Relaxed surfaces of Hf2TiN (P63/mmc)

Miller indices refer to the conventional cell with roughly a = 3.1 Å, c = 15.1 Å. A slab's termination, or an adsorbate's site, needn't be the most stable one. Unless it was free, the lattice is the bulk crystal's, which may come from another functional.

A (10-10) slab (16 Hf, 8 N and 8 Ti atoms), relaxed in r2SCAN:
32
Lattice="3.1559 0 0 0 14.9941 0 0 0 26.8435" pbc="T T F"
Ti 1.578 11.246 7.786
Hf 0 8.752 8.467
Hf 0 13.739 8.467
N 1.578 0.053 9.257
N 1.578 7.444 9.257
Ti 0 11.246 10.056
Hf 0 1.265 10.25
Hf 0 6.232 10.25
Hf 1.578 8.873 11.129
Hf 1.578 13.619 11.129
Ti 1.578 3.749 11.443
N 0 0.011 12.016
N 0 7.486 12.016
Ti 1.578 11.246 12.926
Hf 1.578 1.314 12.974
Hf 1.578 6.183 12.974
Ti 0 3.749 13.917
Hf 0 8.811 13.87
Hf 0 13.68 13.87
N 1.578 7.508 14.828
N 1.578 14.983 14.828
Ti 0 11.246 15.401
Hf 0 1.376 15.715
Hf 0 6.122 15.715
Hf 1.578 8.763 16.594
Hf 1.578 13.729 16.594
Ti 1.578 3.749 16.787
N 0 7.55 17.586
N 0 14.941 17.586
Hf 1.578 1.255 18.377
Hf 1.578 6.242 18.377
Ti 0 3.749 19.057

A (10-12) slab (16 Hf, 8 N and 8 Ti atoms), relaxed in r2SCAN:
32
Lattice="3.1559 0 0 0 15.9594 0 0 0 25.3219" pbc="T T F"
Hf 0 12.008 7.644
Hf 1.578 6.639 8.461
Ti 0 9.186 8.748
N 1.578 13.029 8.658
N 0 5.154 8.755
Hf 1.578 3.652 9.265
Ti 0 1.075 9.416
Hf 0 13.974 9.97
Hf 1.578 11.221 10.137
Ti 1.578 8.346 10.94
Hf 0 5.836 11.007
N 1.578 4.239 11.345
N 0 12.22 11.382
Ti 1.578 0.134 11.639
Hf 0 2.687 11.795
Hf 1.578 13.17 12.635
Hf 0 10.323 12.687
Hf 1.578 4.848 13.526
Ti 0 7.401 13.683
N 1.578 11.273 13.94
N 0 3.295 13.977
Hf 1.578 1.698 14.315
Ti 0 15.147 14.382
Hf 0 12.273 15.185
Hf 1.578 9.52 15.352
Ti 1.578 6.46 15.906
Hf 0 3.882 16.057
N 1.578 2.381 16.567
Ti 1.578 14.308 16.574
N 0 10.465 16.664
Hf 0 0.896 16.861
Hf 1.578 11.486 17.678

A (10-11) slab (16 Hf, 8 N and 8 Ti atoms), relaxed in r2SCAN with the first 13 atoms held:
32
Lattice="3.1559 0 0 1.578 15.2411 0 0 0 26.6648" pbc="T T F"
N 3.156 13.771 11.322
Ti 1.578 9.92 11.546
Hf 3.156 7.371 12.008
Hf 1.578 14.91 12.456
N 1.578 5.905 12.667
Hf 3.156 12.142 12.878
Hf 3.156 4.44 13.326
Ti 1.578 1.891 13.787
N 1.578 13.281 14.011
Ti 3.156 9.43 14.235
Hf 1.578 6.881 14.697
Hf 3.156 14.419 15.145
N 3.156 5.415 15.356
Hf 3.156 13.108 7.676
N 1.578 14.285 8.542
Ti 3.156 10.369 9.199
Hf 1.578 7.798 9.382
Hf 1.578 0.091 9.755
N 3.156 6.349 9.905
Hf 1.578 12.613 10.22
Hf 1.578 4.98 10.662
Ti 3.156 2.324 11.346
Hf 1.578 11.743 15.615
Hf 1.578 3.882 15.997
Ti 3.156 1.38 16.599
Ti 1.578 8.856 16.694
N 3.156 12.796 16.777
Hf 3.156 6.325 17.33
Hf 1.578 13.924 17.77
N 1.578 4.954 18.098
Hf 3.156 3.538 18.636
Ti 1.578 1.002 18.863

A (10-13) slab (40 Hf, 20 N and 20 Ti atoms), relaxed in r2SCAN:
80
Lattice="3.1559 0 0 0 34.179 0 0 0 26.9899" pbc="T T F"
N 0 33.959 7.59
Hf 0 32.135 8.438
Hf 1.578 26.475 8.547
Hf 1.578 0.611 8.602
Hf 0 9.459 8.613
Hf 1.578 15.088 8.624
N 0 24.961 8.63
Ti 1.578 3.814 8.657
N 1.578 7.957 8.674
Ti 0 20.809 8.669
Hf 0 6.379 8.941
Hf 1.578 23.396 8.92
Hf 0 17.737 8.984
Ti 0 29.017 9.146
Ti 1.578 12.017 9.217
N 1.578 32.866 9.768
N 0 15.741 9.997
Ti 0 2.491 10.736
Ti 1.578 19.534 10.81
Hf 1.578 30.849 10.824
Hf 0 25.303 10.95
Hf 1.578 8.253 11.006
Hf 0 13.753 10.972
N 0 6.613 11.101
N 1.578 23.666 11.079
Ti 1.578 27.823 11.206
Hf 0 33.636 11.243
Hf 1.578 5 11.274
Ti 0 10.768 11.276
Hf 0 22.069 11.28
Hf 1.578 16.497 11.386
N 0 31.607 12.231
N 1.578 14.47 12.411
Ti 1.578 1.13 13.214
Hf 0 29.521 13.178
Hf 1.578 12.401 13.329
Ti 0 18.205 13.295
Hf 1.578 23.954 13.331
Hf 0 6.863 13.36
N 1.578 5.266 13.495
N 0 22.356 13.495
Hf 0 3.67 13.63
Hf 1.578 20.757 13.659
Ti 0 26.506 13.695
Hf 1.578 32.311 13.661
Ti 1.578 9.403 13.776
Hf 0 15.191 13.811
N 1.578 30.242 14.579
N 0 13.105 14.759
Hf 1.578 28.215 15.604
Hf 1.578 5.533 15.716
Hf 0 11.076 15.747
Hf 0 22.643 15.71
Ti 0 33.944 15.714
Ti 1.578 16.889 15.784
N 0 3.92 15.889
N 1.578 21.046 15.911
Hf 1.578 2.28 15.984
Hf 0 19.409 16.04
Hf 0 30.959 16.018
Hf 1.578 13.863 16.166
Ti 1.578 25.178 16.18
Ti 0 8.042 16.254
N 0 28.971 16.993
N 1.578 11.846 17.222
Ti 0 15.694 17.844
Ti 1.578 32.695 17.773
Hf 0 4.154 18.049
Hf 0 26.975 18.006
Hf 1.578 21.316 18.07
N 1.578 2.576 18.316
Ti 1.578 6.719 18.333
Ti 0 23.903 18.321
Hf 0 1.074 18.377
Hf 1.578 9.922 18.388
Hf 1.578 18.237 18.443
N 0 19.75 18.36
Hf 1.578 29.624 18.366
Hf 0 12.577 18.552
N 0 10.753 19.4

A (20-21) slab (32 Hf, 16 N and 16 Ti atoms), relaxed in r2SCAN with the first 28 atoms held:
64
Lattice="3.1559 0 0 1.578 30.1124 0 0 0 27.7086" pbc="T T F"
Hf 1.578 28.133 11.583
Ti 1.578 10.62 11.816
N 3.156 21.902 11.93
Ti 3.156 3.072 12.043
Hf 1.578 15.671 12.277
Hf 3.156 8.123 12.503
N 3.156 29.368 12.61
Hf 1.578 20.501 12.717
Hf 3.156 12.953 12.944
Ti 1.578 25.552 13.177
N 1.578 6.722 13.291
Ti 3.156 18.004 13.404
Hf 3.156 0.491 13.638
Hf 3.156 23.055 13.864
N 1.578 14.188 13.971
Hf 3.156 5.321 14.078
Hf 3.156 27.885 14.305
Ti 3.156 10.372 14.538
N 1.578 21.654 14.652
Ti 1.578 2.823 14.765
Hf 3.156 15.423 14.998
Hf 1.578 7.875 15.225
N 1.578 29.12 15.332
Hf 3.156 20.253 15.439
Hf 1.578 12.704 15.665
Ti 3.156 25.304 15.899
N 3.156 6.474 16.012
Ti 1.578 17.756 16.126
Hf 3.156 13.492 7.679
Ti 1.578 26.012 8.074
N 1.578 14.736 8.431
Hf 3.156 23.5 8.507
Hf 3.156 28.425 8.932
N 1.578 22.121 9.161
Ti 3.156 10.903 9.446
Hf 3.156 15.902 9.551
Hf 1.578 8.343 9.842
N 1.578 29.656 9.799
Hf 3.156 20.83 10.028
Hf 1.578 13.22 10.255
Ti 3.156 25.825 10.365
N 3.156 6.964 10.472
Hf 1.578 0.669 10.9
Ti 1.578 18.233 10.934
N 3.156 14.49 11.245
Hf 1.578 23.366 11.164
Hf 1.578 5.65 11.348
Hf 1.578 0.307 16.352
Hf 1.578 22.729 16.591
N 3.156 13.915 16.737
Hf 1.578 5.003 16.78
Hf 1.578 27.736 17.034
Ti 1.578 10.005 17.052
N 3.156 21.421 17.47
Ti 3.156 2.573 17.609
Hf 1.578 15.122 17.616
Hf 3.156 7.55 17.9
Hf 1.578 20.046 18.087
N 3.156 28.865 18.125
Ti 3.156 17.53 18.444
N 1.578 6.251 18.783
Hf 1.578 30.089 19.004
Hf 3.156 4.889 19.445
Ti 1.578 2.376 19.901

A (20-23) slab (32 Hf, 16 N and 16 Ti atoms), relaxed in r2SCAN with the first 31 atoms held:
64
Lattice="3.1559 0 0 1.578 31.0888 0 0 0 26.8831" pbc="T T F"
Hf 1.578 4.273 11.435
Hf 3.156 14.779 11.474
Ti 1.578 25.07 11.455
N 3.156 28.926 11.564
Ti 3.156 1.694 11.674
Hf 1.578 11.985 11.655
Hf 3.156 22.491 11.694
N 1.578 20.974 12.223
Ti 1.578 9.165 12.773
Hf 3.156 19.457 12.753
Hf 1.578 29.963 12.792
N 3.156 13.022 12.883
Hf 3.156 6.586 13.012
Ti 1.578 16.878 12.992
Hf 3.156 27.169 12.973
N 1.578 5.069 13.542
Hf 3.156 3.552 14.071
Hf 1.578 14.058 14.11
Ti 3.156 24.349 14.091
N 1.578 28.206 14.201
Ti 1.578 0.973 14.311
Hf 3.156 11.264 14.291
Hf 1.578 21.77 14.33
N 3.156 20.253 14.86
Ti 3.156 8.445 15.409
Hf 1.578 18.736 15.389
Hf 3.156 29.242 15.429
N 1.578 12.301 15.519
Hf 1.578 5.865 15.648
Ti 3.156 16.157 15.629
Hf 1.578 26.448 15.609
Hf 3.156 7.982 7.81
Ti 1.578 10.541 7.811
Hf 3.156 28.474 7.856
N 1.578 6.519 8.217
N 1.578 29.564 8.801
Hf 3.156 5.082 8.854
Hf 3.156 12.763 9.118
Hf 1.578 23.131 9.11
Ti 3.156 25.708 9.167
Ti 1.578 2.481 9.28
N 3.156 21.661 9.51
Ti 3.156 9.948 10.032
Hf 3.156 30.576 10.061
N 1.578 13.78 10.206
Hf 1.578 20.225 10.161
Hf 1.578 7.395 10.406
Hf 1.578 27.854 10.384
Ti 3.156 17.671 10.576
N 3.156 5.815 10.89
N 3.156 4.375 16.267
Ti 1.578 23.56 16.499
Ti 3.156 0.304 16.619
Hf 1.578 2.917 16.647
Hf 3.156 13.356 16.719
Hf 3.156 20.999 16.924
N 3.156 27.472 16.933
Hf 1.578 10.628 16.982
N 1.578 19.562 17.574
Ti 1.578 15.511 17.923
Hf 1.578 28.52 17.893
Hf 3.156 18.088 17.97
N 3.156 11.579 18.291
Hf 1.578 12.679 19.222
